Relaxed structures from a DFT study of interstitial H in amorphous InGaZnO4 of low density (5.53 g/cm³)

They can include metastable forms and reference structures, such as a clean host or a free molecule. Learned potentials proposed many of the starting structures, and made any amorphous part.

A periodic cell (Ga24HIn24O96Zn24, charge -1), relaxed in HSE06:
169
Lattice="12.9385 0 0 0 12.9385 0 0 0 12.9385" pbc="T T T"
O 9.164 11.634 0.044
O 10.461 4.235 0.098
O 4.828 5.008 0.077
O 1.123 8.049 0.279
Ga 7.398 11.148 0.397
O 4.025 9.89 0.461
Ga 3.087 0.507 0.601
O 9.747 7.244 0.624
O 1.264 0.014 0.828
O 2.211 5.194 0.835
O 5.649 2.122 0.859
O 7.47 5.039 0.858
Ga 9.413 0.356 0.984
Zn 0.67 1.809 0.968
O 2.76 2.319 1.224
O 11.276 0.04 1.402
O 12.82 3.432 1.399
O 5.541 7.547 1.371
In 12.801 11.408 1.399
Zn 6.22 3.771 1.666
In 4.038 6.131 1.681
O 1.718 10.219 1.663
O 4.267 12.616 1.663
Zn 10.311 8.665 1.755
O 7.738 12.829 1.841
In 10.839 3.527 2.027
O 6.743 10.354 1.953
Ga 0.885 4.803 2.121
In 8.643 6.256 2.12
O 12.014 9.522 2.144
In 0.969 8.226 2.359
In 3.669 10.754 2.382
In 5.878 0.807 2.525
O 9.756 1.821 2.565
O 12.937 6.331 2.574
Ga 6.269 8.729 2.637
H 9.257 9.557 2.587
O 4.618 4.398 2.84
Ga 3.267 3.071 2.903
O 2.845 7.289 2.882
O 9.199 4.452 2.979
Zn 11.036 0.239 3.338
O 6.878 2.668 3.324
O 10.241 7.121 3.354
O 7.397 7.457 3.372
Zn 7.703 11.533 3.356
O 1.747 3.902 3.52
O 4.265 1.784 3.722
Ga 8.665 2.85 3.725
O 4.826 9.388 3.701
O 12.58 11.714 3.701
O 11.803 4.199 3.796
Ga 11.6 6.045 3.882
Ga 12.087 9.956 3.993
Zn 9.078 8.504 4.306
O 0.588 8.857 4.303
O 3.442 11.692 4.255
O 6.191 12.566 4.274
Zn 3.851 7.739 4.402
O 9.639 12.446 4.481
O 1.552 1.165 4.633
Ga 3.276 0.517 4.673
In 0.239 2.883 4.714
O 7.936 10.146 4.677
In 5.649 3.572 4.78
O 11.802 1.296 4.904
Zn 5.061 10.854 5.083
O 10.757 9.738 5.235
Zn 7.015 6.715 5.278
O 9.065 2.574 5.489
O 7.133 4.809 5.508
In 0.235 12.665 5.535
O 12.115 6.447 5.595
Ga 9.242 11.022 5.59
O 3.847 3.796 5.72
O 5.161 7.089 5.651
Zn 0.705 7.652 5.779
O 8.603 7.515 5.956
In 10.083 0.867 6.139
O 2.55 6.983 6.14
In 6.346 0.311 6.234
Zn 2.66 5.106 6.282
O 3.952 0.791 6.397
O 6.194 2.357 6.528
O 12.913 3.862 6.545
O 1.617 11.508 6.622
O 8.331 12.707 6.736
O 11.508 11.959 6.819
O 5.592 11.381 6.87
In 8.188 3.787 6.959
Ga 11.788 5.311 6.974
Ga 4.156 7.461 7.116
O 0.283 8.802 7.272
O 3.986 9.277 7.266
O 9.211 10.235 7.347
In 11.454 9.89 7.357
O 0.652 0.925 7.477
In 4.235 2.724 7.466
Ga 8.838 8.363 7.484
O 10.159 4.782 7.646
In 2.561 0.043 7.766
In 2.011 9.895 7.791
Zn 12.549 2.531 7.863
O 10.903 1.476 8.015
O 2.584 4.296 8.054
O 10.543 8.127 8.227
Zn 8.282 11.635 8.317
O 12.805 5.953 8.396
Ga 4.965 10.508 8.435
O 8.156 2.456 8.636
O 7.5 8.117 8.701
In 12.261 12.708 8.711
O 4.531 6.692 8.788
O 7.753 5.027 8.866
O 3.332 11.381 8.943
O 3.299 1.545 8.994
Zn 0.267 7.734 8.992
O 5.243 3.719 9.057
Ga 1.134 4.838 9.052
O 2.087 8.408 9.221
O 12.508 10.673 9.16
Zn 6.533 6.513 9.289
O 6.581 11.206 9.346
Ga 9.574 5.058 9.4
O 0.251 3.308 9.628
In 9.681 1.535 9.738
Ga 6.898 3.284 9.689
Zn 3.771 4.775 9.701
O 5.032 9.244 9.94
Ga 3.671 7.966 9.978
O 8.632 12.642 9.963
O 0.996 0.009 10.128
Ga 10.454 8.195 10.085
O 2.154 5.739 10.299
In 7.342 9.362 10.308
O 10.145 3.531 10.415
O 11.1 0.147 10.481
O 6.304 1.47 10.497
In 1.694 1.941 10.46
O 9.957 6.459 10.533
O 9.462 9.697 10.476
Ga 6.883 12.63 10.524
Zn 4.444 1.736 10.649
O 12.235 8.369 10.618
Zn 2.603 11.862 10.73
Ga 12.887 10.085 10.897
O 3.216 3.243 11.085
O 6.322 6.914 11.249
Zn 10.042 11.47 11.286
O 7.211 3.963 11.38
O 1.719 10.304 11.414
In 11.957 3.651 11.556
Zn 12.611 0.062 11.739
O 3.276 0.487 11.71
O 3.404 7.746 11.799
O 12.562 5.57 11.876
O 0.143 1.973 11.989
In 1.503 6.395 12.116
O 12.122 11.144 12.217
Ga 6.471 5.424 12.281
O 7.016 9.614 12.269
O 6.468 12.373 12.258
Zn 8.831 3.536 12.357
Zn 10.803 6.22 12.411
In 5.3 8.507 12.47
Zn 6.891 1.35 12.621
O 8.835 1.601 12.604
Zn 3.436 3.686 12.902
Ga 2.349 9.392 12.871

A periodic cell (Ga24HIn24O96Zn24, charge +1), relaxed in r2SCAN:
169
Lattice="12.9385 0 0 0 12.9385 0 0 0 12.9385" pbc="T T T"
O 10.451 4.246 0.054
O 9.143 11.771 0.068
O 1.088 8.041 0.304
Ga 7.361 11.214 0.394
O 4.034 9.909 0.454
Ga 3.075 0.481 0.588
O 9.745 7.205 0.579
O 5.526 2.259 0.767
O 7.486 5.051 0.78
O 1.246 0.065 0.867
Zn 0.788 1.931 0.926
O 2.213 5.239 0.891
Ga 9.159 0.585 0.994
H 10.611 11.928 0.983
O 2.779 2.314 1.22
O 12.822 3.479 1.397
O 5.596 7.56 1.384
In 0.043 11.359 1.423
O 11.094 12.699 1.381
In 4.046 6.14 1.624
Zn 10.839 8.233 1.61
O 4.285 12.612 1.633
Zn 6.289 3.816 1.673
O 1.77 10.17 1.706
O 7.614 12.891 1.84
In 10.842 3.588 1.991
O 6.857 10.353 1.971
Ga 0.885 4.858 2.121
In 8.582 6.269 2.099
O 11.937 9.57 2.176
In 1.082 8.198 2.405
In 3.724 10.741 2.389
In 5.807 0.849 2.516
O 9.769 1.801 2.464
O 12.872 6.379 2.551
Ga 6.309 8.749 2.665
O 4.641 4.405 2.791
Ga 3.24 3.12 2.898
O 9.173 4.458 2.937
O 2.905 7.278 2.918
O 6.882 2.663 3.242
Zn 10.995 0.158 3.347
O 10.262 7.199 3.298
O 7.448 7.476 3.398
Zn 7.68 11.586 3.396
O 1.723 3.946 3.53
O 4.25 1.816 3.708
Ga 8.662 2.85 3.691
O 4.866 9.399 3.73
O 12.582 11.717 3.665
O 11.748 4.223 3.81
Ga 11.592 6.064 3.91
Ga 12.107 9.957 4.03
O 3.413 11.701 4.244
O 0.599 8.851 4.315
O 6.164 12.562 4.273
Zn 3.907 7.72 4.429
Zn 9.152 8.398 4.434
O 9.557 12.424 4.421
O 8.081 10.048 4.524
O 1.536 1.178 4.6
Ga 3.26 0.534 4.659
In 0.214 2.888 4.695
In 5.627 3.586 4.738
O 11.762 1.276 4.839
Zn 4.98 10.859 5.135
O 10.763 9.709 5.238
Zn 7.016 6.697 5.299
O 9.064 2.543 5.436
O 7.182 4.789 5.382
In 0.232 12.678 5.53
O 12.076 6.502 5.612
Ga 9.238 10.998 5.576
O 3.8 3.809 5.655
O 5.182 7.062 5.688
Zn 0.707 7.661 5.817
O 8.642 7.391 6.01
In 10.07 0.846 6.14
O 2.546 7 6.139
In 6.319 0.326 6.239
Zn 2.63 5.119 6.257
O 3.95 0.792 6.38
O 6.186 2.393 6.489
O 12.902 3.88 6.529
O 1.599 11.488 6.609
O 8.321 12.662 6.708
O 11.464 11.963 6.79
In 8.18 3.786 6.903
O 5.59 11.373 6.88
Ga 11.776 5.324 6.975
Ga 4.148 7.446 7.141
O 0.262 8.797 7.307
O 3.99 9.27 7.268
O 9.175 10.199 7.322
O 0.627 0.928 7.438
In 4.189 2.752 7.425
In 11.433 9.892 7.391
Ga 8.83 8.323 7.507
O 10.141 4.777 7.613
In 2.542 0.033 7.757
Zn 12.55 2.546 7.85
In 2.006 9.882 7.804
O 10.899 1.487 8.013
O 2.575 4.304 8.032
O 10.534 8.114 8.253
Zn 8.242 11.598 8.299
O 12.783 5.96 8.408
Ga 4.955 10.49 8.454
O 8.132 2.443 8.579
O 7.437 8.123 8.658
In 12.233 12.726 8.714
O 7.726 5.036 8.819
O 4.517 6.682 8.814
O 3.32 11.374 8.947
O 3.258 1.559 8.965
O 5.218 3.739 9.004
Ga 1.136 4.854 9.043
Zn 0.244 7.729 9.04
Zn 6.498 6.506 9.242
O 12.435 10.689 9.205
O 2.062 8.403 9.255
O 6.566 11.178 9.347
Ga 9.55 5.084 9.357
O 0.251 3.308 9.618
Ga 6.877 3.308 9.614
In 9.645 1.553 9.725
Zn 3.764 4.742 9.745
O 8.611 12.63 9.945
Ga 3.646 7.942 10.006
O 4.995 9.241 9.989
O 0.98 0.009 10.118
Ga 10.436 8.223 10.109
O 2.171 5.743 10.295
In 7.318 9.311 10.319
O 6.284 1.462 10.421
O 10.099 3.562 10.393
O 11.068 0.171 10.518
In 1.698 1.949 10.483
O 9.898 6.478 10.52
O 9.437 9.726 10.49
Ga 6.853 12.611 10.508
Zn 4.426 1.691 10.557
O 12.208 8.372 10.668
Zn 2.584 11.843 10.724
Ga 12.856 10.095 10.939
O 3.269 3.217 11.115
O 6.387 6.999 11.215
Zn 9.935 11.54 11.232
O 7.139 3.967 11.329
O 1.701 10.303 11.438
In 11.949 3.638 11.498
Zn 12.614 0.052 11.733
O 3.259 0.473 11.695
O 12.559 5.569 11.818
O 3.387 7.753 11.848
O 0.126 1.957 12.002
In 1.522 6.341 12.149
Ga 6.464 5.474 12.211
Zn 8.795 3.647 12.287
Zn 10.79 6.179 12.311
O 7.03 9.681 12.279
O 12.153 11.162 12.302
O 6.437 12.447 12.258
Zn 6.741 1.486 12.477
O 8.695 1.717 12.545
In 5.325 8.535 12.475
Ga 2.382 9.321 12.831
Zn 3.893 3.406 12.909
O 4.804 5.096 12.896

A periodic cell (Ga24HIn24O96Zn24, charge +1), relaxed in HSE06:
169
Lattice="12.9385 0 0 0 12.9385 0 0 0 12.9385" pbc="T T T"
O 10.455 4.226 0.052
O 9.142 11.771 0.076
O 1.124 8.02 0.305
Ga 7.367 11.192 0.381
O 4.036 9.88 0.471
Ga 3.07 0.473 0.588
O 9.757 7.185 0.599
O 5.523 2.242 0.783
O 7.478 5.047 0.796
O 1.244 0.06 0.874
Zn 0.793 1.933 0.912
O 2.207 5.238 0.902
Ga 9.146 0.578 1.017
H 10.601 11.929 0.987
O 2.778 2.305 1.225
O 12.813 3.463 1.42
O 5.58 7.543 1.395
In 0.046 11.354 1.415
O 11.081 12.693 1.39
In 4.042 6.118 1.646
Zn 10.842 8.226 1.632
O 4.279 12.602 1.629
Zn 6.274 3.805 1.684
O 1.765 10.162 1.699
O 7.6 12.887 1.85
In 10.838 3.579 1.989
O 6.9 10.318 1.954
Ga 0.879 4.842 2.129
In 8.589 6.257 2.098
O 11.94 9.578 2.171
In 1.106 8.184 2.397
In 3.704 10.741 2.382
In 5.795 0.84 2.523
O 9.766 1.804 2.473
O 12.889 6.376 2.56
Ga 6.311 8.737 2.655
O 4.633 4.392 2.808
Ga 3.238 3.109 2.902
O 9.175 4.451 2.93
O 2.917 7.27 2.921
O 6.876 2.657 3.261
O 10.269 7.185 3.305
Zn 11.006 0.146 3.355
O 7.453 7.464 3.385
Zn 7.667 11.568 3.39
O 1.717 3.923 3.53
O 4.235 1.8 3.708
Ga 8.659 2.85 3.693
O 4.871 9.413 3.706
O 12.593 11.716 3.67
O 11.752 4.223 3.797
Ga 11.608 6.06 3.91
Ga 12.134 9.955 4.019
O 3.404 11.707 4.229
O 0.612 8.837 4.295
O 6.16 12.556 4.269
Zn 3.912 7.744 4.428
Zn 9.15 8.377 4.436
O 9.573 12.43 4.445
O 8.125 10.048 4.507
O 1.518 1.179 4.621
Ga 3.239 0.532 4.664
In 0.199 2.886 4.694
O 11.76 1.275 4.848
In 5.635 3.569 4.755
Zn 4.968 10.876 5.121
O 10.801 9.709 5.238
Zn 7.014 6.689 5.3
O 9.065 2.559 5.439
O 7.167 4.78 5.414
In 0.22 12.68 5.54
O 12.089 6.486 5.611
Ga 9.294 10.977 5.552
O 3.825 3.813 5.676
O 5.187 7.092 5.689
Zn 0.709 7.665 5.816
O 8.625 7.411 6.024
In 10.06 0.856 6.133
O 2.556 7.002 6.143
In 6.327 0.322 6.225
Zn 2.652 5.122 6.273
O 3.924 0.793 6.38
O 6.17 2.368 6.487
O 12.88 3.867 6.522
O 1.589 11.495 6.612
O 8.312 12.714 6.715
O 11.469 11.96 6.796
In 8.197 3.797 6.91
O 5.586 11.389 6.868
Ga 11.78 5.321 6.979
Ga 4.151 7.466 7.137
O 3.984 9.288 7.243
O 0.27 8.815 7.301
O 9.181 10.221 7.302
In 4.194 2.739 7.425
In 11.447 9.903 7.394
O 0.618 0.914 7.453
Ga 8.832 8.352 7.508
O 10.14 4.792 7.62
In 2.531 0.038 7.75
In 2.016 9.887 7.783
Zn 12.556 2.539 7.852
O 10.896 1.482 7.997
O 2.567 4.306 8.04
O 10.532 8.153 8.254
Zn 8.241 11.623 8.275
O 12.795 5.966 8.399
Ga 4.949 10.512 8.432
O 8.133 2.473 8.584
O 7.468 8.136 8.685
In 12.228 12.725 8.714
O 7.724 5.046 8.826
O 4.521 6.701 8.804
O 3.311 11.385 8.931
O 3.242 1.561 8.956
O 5.21 3.719 9.008
Zn 0.253 7.742 9.036
Ga 1.132 4.858 9.052
O 2.078 8.415 9.231
O 12.419 10.702 9.213
Zn 6.507 6.531 9.259
O 6.568 11.207 9.332
Ga 9.544 5.085 9.362
O 0.254 3.311 9.618
Ga 6.874 3.323 9.62
In 9.652 1.562 9.69
Zn 3.754 4.737 9.735
O 5.011 9.258 9.936
O 8.613 12.655 9.932
Ga 3.661 7.968 9.988
O 0.972 0.023 10.122
Ga 10.427 8.241 10.106
O 2.162 5.738 10.309
In 7.301 9.355 10.304
O 6.279 1.468 10.436
O 10.108 3.557 10.384
O 11.062 0.186 10.502
Zn 4.414 1.684 10.541
In 1.693 1.953 10.479
O 9.911 6.487 10.508
O 9.421 9.736 10.494
Ga 6.862 12.63 10.496
O 12.2 8.39 10.657
Zn 2.572 11.847 10.714
Ga 12.854 10.105 10.939
O 3.259 3.207 11.115
O 6.356 6.98 11.236
Zn 9.918 11.56 11.226
O 7.148 3.982 11.329
O 1.699 10.3 11.438
In 11.945 3.639 11.492
Zn 12.602 0.065 11.722
O 3.258 0.467 11.699
O 12.563 5.553 11.833
O 3.404 7.774 11.822
O 0.125 1.972 11.994
Ga 6.457 5.463 12.23
In 1.521 6.321 12.157
O 6.457 12.426 12.242
Zn 8.79 3.627 12.3
Zn 10.778 6.164 12.301
O 7.006 9.669 12.262
O 12.167 11.173 12.305
Zn 6.731 1.457 12.493
In 5.328 8.509 12.495
O 8.675 1.714 12.587
Ga 2.395 9.309 12.814
Zn 3.887 3.392 12.908
O 4.807 5.075 12.932

A periodic cell (Ga24HIn24O96Zn24, charge +1), relaxed in r2SCAN:
169
Lattice="12.9385 0 0 0 12.9385 0 0 0 12.9385" pbc="T T T"
O 4.831 5.016 0.046
O 10.43 4.256 0.08
O 1.036 8.098 0.313
Ga 7.513 11.132 0.349
O 4.009 9.924 0.45
Ga 3.155 0.55 0.589
O 9.731 7.244 0.593
O 5.684 2.096 0.801
O 7.479 5.026 0.814
O 2.209 5.248 0.84
O 1.33 0.058 0.881
Ga 9.488 0.359 0.885
Zn 0.709 1.851 0.967
O 2.787 2.357 1.197
O 12.836 3.489 1.321
O 11.341 0.063 1.374
O 5.594 7.569 1.374
Zn 6.209 3.758 1.606
Zn 10.814 8.283 1.633
In 0.021 11.506 1.61
O 4.33 12.622 1.634
In 4.074 6.15 1.663
O 1.74 10.215 1.737
O 7.837 12.802 1.735
O 6.987 10.304 1.932
In 10.86 3.555 2
Ga 0.876 4.838 2.121
In 8.592 6.249 2.101
O 11.93 9.61 2.207
In 1.056 8.23 2.417
In 3.713 10.777 2.38
In 5.947 0.802 2.483
O 9.765 1.848 2.517
O 12.9 6.384 2.542
Ga 6.351 8.751 2.637
O 4.641 4.404 2.812
Ga 3.275 3.089 2.887
O 2.896 7.299 2.907
O 9.25 4.508 3.011
Zn 11.009 0.323 3.313
O 6.901 2.667 3.267
O 10.284 7.218 3.298
Zn 7.823 11.576 3.325
O 7.449 7.46 3.395
O 1.751 3.925 3.502
O 4.291 1.79 3.691
Ga 8.676 2.882 3.705
O 4.9 9.42 3.681
O 11.848 4.225 3.765
O 12.598 11.715 3.753
Ga 11.598 6.056 3.89
Ga 12.1 9.956 4.067
O 6.258 12.529 4.22
O 0.594 8.845 4.34
O 3.457 11.702 4.254
Zn 3.928 7.761 4.392
Zn 9.151 8.388 4.435
O 9.647 12.42 4.413
O 8.108 10.051 4.507
Ga 3.286 0.535 4.646
O 1.559 1.173 4.633
In 0.259 2.895 4.719
In 5.628 3.559 4.733
O 11.79 1.307 4.901
Zn 5.067 10.859 5.077
Zn 7.002 6.687 5.283
O 10.759 9.692 5.267
O 7.14 4.789 5.424
O 9.068 2.557 5.463
O 12.062 6.478 5.607
Ga 9.255 11.008 5.564
In 0.227 12.694 5.574
O 3.807 3.783 5.684
O 5.171 7.112 5.671
Zn 0.692 7.635 5.824
O 8.63 7.374 5.999
In 10.071 0.853 6.147
In 6.319 0.324 6.189
O 2.522 6.973 6.165
Zn 2.634 5.096 6.267
O 3.985 0.779 6.374
O 6.194 2.379 6.508
O 12.9 3.873 6.551
O 1.603 11.49 6.62
O 8.315 12.646 6.645
O 11.465 11.949 6.825
In 8.158 3.774 6.923
O 5.61 11.347 6.858
Ga 11.754 5.31 6.976
Ga 4.126 7.439 7.125
O 0.241 8.783 7.311
O 3.94 9.256 7.297
O 9.141 10.182 7.31
In 11.399 9.871 7.395
O 0.643 0.923 7.5
In 4.208 2.734 7.453
Ga 8.796 8.308 7.496
O 10.128 4.759 7.629
In 2.575 0.029 7.742
In 1.967 9.883 7.817
Zn 12.526 2.538 7.864
O 10.894 1.464 8.049
O 2.561 4.291 8.049
O 10.508 8.082 8.233
Zn 8.106 11.56 8.201
O 12.759 5.942 8.413
Ga 4.916 10.479 8.438
O 8.133 2.435 8.607
O 7.378 8.086 8.619
In 12.225 12.709 8.732
O 7.71 5.014 8.834
O 4.467 6.677 8.808
O 3.273 1.535 8.989
Zn 0.222 7.701 9.024
O 3.298 11.372 8.965
O 5.209 3.726 9.054
Ga 1.114 4.837 9.054
Zn 6.465 6.463 9.248
O 12.404 10.662 9.22
O 1.985 8.479 9.348
O 6.508 11.156 9.337
Ga 9.534 5.051 9.373
O 0.227 3.303 9.636
Ga 6.875 3.279 9.652
Zn 3.738 4.782 9.699
In 9.639 1.55 9.768
O 8.531 12.652 9.814
Ga 3.591 7.932 10.011
O 4.954 9.219 9.995
Ga 10.396 8.18 10.085
O 0.907 12.909 10.202
O 2.133 5.79 10.285
In 7.243 9.261 10.286
O 10.118 3.551 10.414
O 9.366 9.675 10.394
O 11.016 0.072 10.526
O 6.269 1.466 10.472
In 1.664 1.91 10.458
O 9.861 6.457 10.53
Ga 6.792 12.617 10.461
Zn 4.423 1.79 10.642
O 12.165 8.338 10.674
Zn 2.573 11.872 10.742
Ga 12.869 10.026 10.894
Zn 9.714 11.53 10.968
O 3.168 3.269 11.064
O 6.313 6.934 11.214
O 7.191 3.944 11.355
O 1.624 10.381 11.508
In 11.956 3.652 11.552
O 3.268 0.505 11.69
Zn 12.51 0.086 11.787
O 12.525 5.599 11.833
O 3.338 7.762 11.861
O 0.11 1.95 12.007
In 1.456 6.432 12.125
Ga 6.472 5.429 12.235
O 6.569 12.363 12.229
Zn 8.827 3.538 12.303
Zn 10.741 6.181 12.333
O 7.036 9.605 12.258
O 12.136 11.067 12.394
O 8.904 1.57 12.463
In 5.285 8.532 12.469
Zn 6.937 1.359 12.558
H 11.181 11.037 12.65
Zn 3.387 3.749 12.868
Ga 2.333 9.384 12.88
O 9.333 11.575 12.876

A periodic cell (Ga24HIn24O96Zn24, charge +1), relaxed in HSE06:
169
Lattice="12.9385 0 0 0 12.9385 0 0 0 12.9385" pbc="T T T"
O 10.434 4.238 0.075
O 4.823 5.002 0.068
O 1.07 8.078 0.318
Ga 7.516 11.103 0.333
O 4.011 9.897 0.461
Ga 3.146 0.539 0.588
O 9.745 7.224 0.613
O 5.705 2.083 0.832
O 7.458 5.038 0.841
O 2.204 5.242 0.846
O 1.322 0.056 0.892
Ga 9.479 0.33 0.891
Zn 0.724 1.863 0.953
O 2.791 2.347 1.198
O 12.826 3.481 1.341
O 11.318 0.034 1.39
O 5.574 7.554 1.387
Zn 6.215 3.748 1.633
In 0.021 11.506 1.618
O 4.328 12.614 1.626
In 4.074 6.123 1.683
Zn 10.82 8.276 1.654
O 1.737 10.21 1.729
O 7.833 12.79 1.742
O 7.023 10.267 1.915
In 10.854 3.558 1.999
Ga 0.871 4.828 2.127
In 8.598 6.246 2.103
O 11.936 9.617 2.205
In 1.082 8.221 2.414
In 3.699 10.779 2.368
In 5.937 0.795 2.495
O 9.777 1.861 2.541
O 12.92 6.385 2.553
Ga 6.35 8.738 2.629
O 4.636 4.39 2.829
Ga 3.275 3.079 2.888
O 2.907 7.285 2.908
O 9.247 4.507 3.004
Zn 11.007 0.328 3.319
O 6.902 2.66 3.299
O 10.292 7.21 3.308
Zn 7.811 11.556 3.316
O 7.452 7.452 3.387
O 1.746 3.902 3.498
O 4.277 1.778 3.694
Ga 8.681 2.886 3.713
O 4.902 9.432 3.658
O 11.853 4.231 3.753
O 12.614 11.712 3.757
Ga 11.615 6.06 3.893
Ga 12.122 9.954 4.06
O 3.447 11.71 4.234
O 6.255 12.526 4.215
O 0.604 8.832 4.323
Zn 3.936 7.782 4.387
Zn 9.152 8.374 4.442
O 9.661 12.43 4.437
O 8.144 10.055 4.496
Ga 3.267 0.535 4.653
O 1.544 1.177 4.653
In 0.244 2.896 4.715
In 5.633 3.544 4.755
O 11.791 1.309 4.908
Zn 5.049 10.873 5.062
Zn 6.999 6.68 5.286
O 10.789 9.698 5.269
O 9.072 2.576 5.474
O 7.123 4.781 5.462
O 12.073 6.466 5.609
Ga 9.292 11 5.551
In 0.216 12.696 5.577
O 3.832 3.787 5.711
O 5.173 7.134 5.672
Zn 0.695 7.638 5.824
O 8.612 7.394 6.012
In 10.063 0.863 6.135
In 6.325 0.318 6.176
O 2.529 6.969 6.173
Zn 2.647 5.093 6.288
O 3.962 0.777 6.376
O 6.181 2.351 6.509
O 12.882 3.865 6.541
O 1.59 11.499 6.624
O 8.309 12.678 6.644
O 5.604 11.361 6.843
O 11.472 11.947 6.829
In 8.169 3.784 6.934
Ga 11.757 5.309 6.981
Ga 4.126 7.455 7.12
O 0.247 8.803 7.305
O 3.937 9.271 7.269
O 9.148 10.199 7.296
In 11.41 9.881 7.393
O 0.635 0.912 7.511
In 4.216 2.719 7.458
Ga 8.798 8.331 7.499
O 10.127 4.773 7.638
In 2.563 0.034 7.736
In 1.978 9.887 7.791
Zn 12.535 2.534 7.861
O 10.893 1.462 8.024
O 2.55 4.29 8.06
O 10.507 8.115 8.233
Zn 8.116 11.581 8.186
O 12.771 5.948 8.406
Ga 4.91 10.499 8.415
O 8.129 2.461 8.613
O 7.407 8.096 8.647
In 12.222 12.708 8.726
O 7.708 5.02 8.846
O 4.467 6.692 8.799
O 3.29 11.381 8.946
O 3.257 1.534 8.981
Zn 0.227 7.715 9.017
O 5.202 3.706 9.063
Ga 1.11 4.842 9.067
O 12.377 10.676 9.229
Zn 6.474 6.486 9.269
O 2.001 8.487 9.317
O 6.508 11.186 9.319
Ga 9.527 5.053 9.38
O 0.226 3.305 9.636
In 9.648 1.558 9.72
Ga 6.871 3.29 9.665
Zn 3.731 4.782 9.689
O 8.537 12.673 9.803
O 4.968 9.236 9.938
Ga 3.604 7.959 9.992
Ga 10.385 8.198 10.08
O 0.901 12.923 10.199
O 2.124 5.785 10.3
In 7.224 9.308 10.27
O 10.124 3.542 10.406
O 9.349 9.686 10.393
O 11.013 0.096 10.503
O 6.264 1.469 10.486
In 1.658 1.915 10.45
O 9.875 6.465 10.519
Ga 6.802 12.635 10.45
Zn 4.41 1.781 10.629
O 12.155 8.355 10.663
Zn 2.561 11.873 10.729
Ga 12.86 10.036 10.891
Zn 9.713 11.547 10.96
O 3.152 3.259 11.065
O 6.28 6.91 11.235
O 7.202 3.95 11.364
In 11.954 3.654 11.546
O 1.618 10.374 11.502
O 3.264 0.496 11.693
Zn 12.503 0.099 11.768
O 12.531 5.585 11.847
O 3.348 7.786 11.832
O 0.109 1.964 12
In 1.458 6.419 12.132
O 7.008 9.588 12.239
O 6.589 12.339 12.21
Zn 8.839 3.502 12.291
Ga 6.463 5.413 12.257
Zn 10.73 6.168 12.324
O 12.131 11.082 12.387
O 8.895 1.554 12.501
In 5.285 8.499 12.487
Zn 6.934 1.322 12.579
H 11.184 11.05 12.651
Zn 3.376 3.746 12.865
Ga 2.341 9.377 12.865
O 9.328 11.56 12.869
